Relaxed structures: Fm-3m Xe(111) on I4/mmm Ba4Sb2O(001)

5 cells of Xe(111) on 3 of Ba4Sb2O(001), with [1-21] along [1-10]; the film is strained by +2.9% and −0.9% in the plane and −0.3% along its normal. The learned potential PET-MAD placed the film on the substrate, for up to three pairs of terminations. DFT then relaxed up to 6 Å on each side of the interface, with the rest of the substrate held and the rest of the film rigid, and the same atoms of each slab alone.

The interface (Ba36O9Sb18Xe30), relaxed in r2SCAN+rVV10:
93
Lattice="5.2513 5.2513 0 -10.5025 5.2513 0 0 0 60.48" pbc="T T F"
Ba 0 0.003 7.284
Ba -5.252 5.254 7.284
Ba 0 5.254 7.284
Sb -2.625 2.626 7.851
Sb 2.627 2.626 7.851
Sb -2.625 7.878 7.851
O -10.497 5.254 9.92
O -5.246 5.254 9.92
O 0.005 5.254 9.92
Ba -5.248 2.629 10.271
Ba 0.003 2.629 10.271
Ba -7.879 5.251 10.268
Ba -2.628 5.251 10.268
Ba 2.623 5.251 10.268
Ba -5.248 7.88 10.271
Sb -2.626 2.626 12.905
Sb 2.626 2.626 12.905
Sb -2.626 7.877 12.905
Ba 0 0 13.505
Ba -5.251 5.251 13.505
Ba 0 5.251 13.505
Ba -2.626 2.626 16.405
Ba 2.626 2.626 16.405
Ba -2.626 7.877 16.405
Sb 0 0 17.004
Sb -5.251 5.251 17.004
Sb 0 5.251 17.004
Ba -5.251 2.626 19.513
O -2.626 2.626 19.513
Ba 0 2.626 19.513
O 2.626 2.626 19.513
Ba -7.877 5.251 19.513
Ba -2.626 5.251 19.513
Ba 2.626 5.251 19.513
Ba -5.251 7.877 19.513
O -2.626 7.877 19.513
Sb 0 0 22.021
Sb -5.251 5.251 22.021
Sb 0 5.251 22.021
Ba -2.626 2.626 22.621
Ba 2.626 2.626 22.621
Ba -2.626 7.877 22.621
Ba 0 0 25.52
Ba -5.251 5.251 25.52
Ba 0 5.251 25.52
Sb -2.626 2.626 26.12
Sb 2.626 2.626 26.12
Sb -2.626 7.877 26.12
Ba -5.249 2.624 28.773
Ba 0.001 2.625 28.773
Ba -7.875 5.251 28.772
Ba -2.625 5.251 28.772
Ba 2.628 5.251 28.779
Ba -5.25 7.877 28.781
O 0.002 5.25 29.117
O -10.501 5.25 29.125
O -5.25 5.25 29.117
Sb -2.624 2.629 31.209
Sb -7.878 7.872 31.213
Sb -2.62 7.877 31.209
Ba -5.253 5.245 31.729
Ba -0.003 5.247 31.729
Ba -10.494 5.257 31.734
Xe -0.274 2.889 35.265
Xe -7.66 5.015 35.263
Xe -3.468 5.987 35.318
Xe 0.691 7.076 35.309
Xe 3.931 3.963 35.402
Xe 0.54 0.555 38.866
Xe -2.621 3.684 38.855
Xe 1.56 4.754 38.884
Xe -5.777 6.839 38.886
Xe -1.588 7.899 38.861
Xe -1.834 1.333 42.409
Xe 2.367 2.383 42.409
Xe -4.985 4.483 42.409
Xe -0.784 5.534 42.409
Xe -3.935 8.684 42.409
Xe -0.084 3.083 45.934
Xe 4.117 4.133 45.934
Xe -7.436 5.183 45.934
Xe -3.235 6.234 45.934
Xe 0.966 7.284 45.934
Xe 0.659 0.688 49.534
Xe -2.492 3.839 49.534
Xe 1.709 4.889 49.534
Xe -5.643 6.99 49.534
Xe -1.441 8.04 49.534
Xe -1.792 1.384 53.129
Xe 2.409 2.434 53.129
Xe -4.942 4.535 53.129
Xe -0.741 5.585 53.129
Xe -3.892 8.736 53.129

The strained slab of Fm-3m Xe(111) alone (Xe30), relaxed in r2SCAN+rVV10:
30
Lattice="5.2513 5.2513 0 -10.5025 5.2513 0 0 0 32" pbc="T T F"
Xe -0.174 2.999 7.05
Xe 4.028 4.051 7.055
Xe -7.523 5.105 7.053
Xe -3.32 6.148 7.05
Xe 0.871 7.204 7.06
Xe 0.563 0.573 10.64
Xe -2.589 3.719 10.643
Xe 1.612 4.772 10.64
Xe -5.74 6.872 10.637
Xe -1.541 7.928 10.644
Xe -1.798 1.365 14.23
Xe 2.402 2.416 14.23
Xe -4.949 4.516 14.23
Xe -0.748 5.567 14.23
Xe -3.899 8.717 14.23
Xe -0.048 3.116 17.754
Xe 4.153 4.166 17.754
Xe -7.4 5.216 17.754
Xe -3.199 6.267 17.754
Xe 1.002 7.317 17.754
Xe 0.695 0.721 21.355
Xe -2.456 3.872 21.355
Xe 1.745 4.922 21.355
Xe -5.607 7.023 21.355
Xe -1.406 8.073 21.355
Xe -1.756 1.417 24.95
Xe 2.445 2.467 24.95
Xe -4.906 4.568 24.95
Xe -0.705 5.618 24.95
Xe -3.856 8.769 24.95
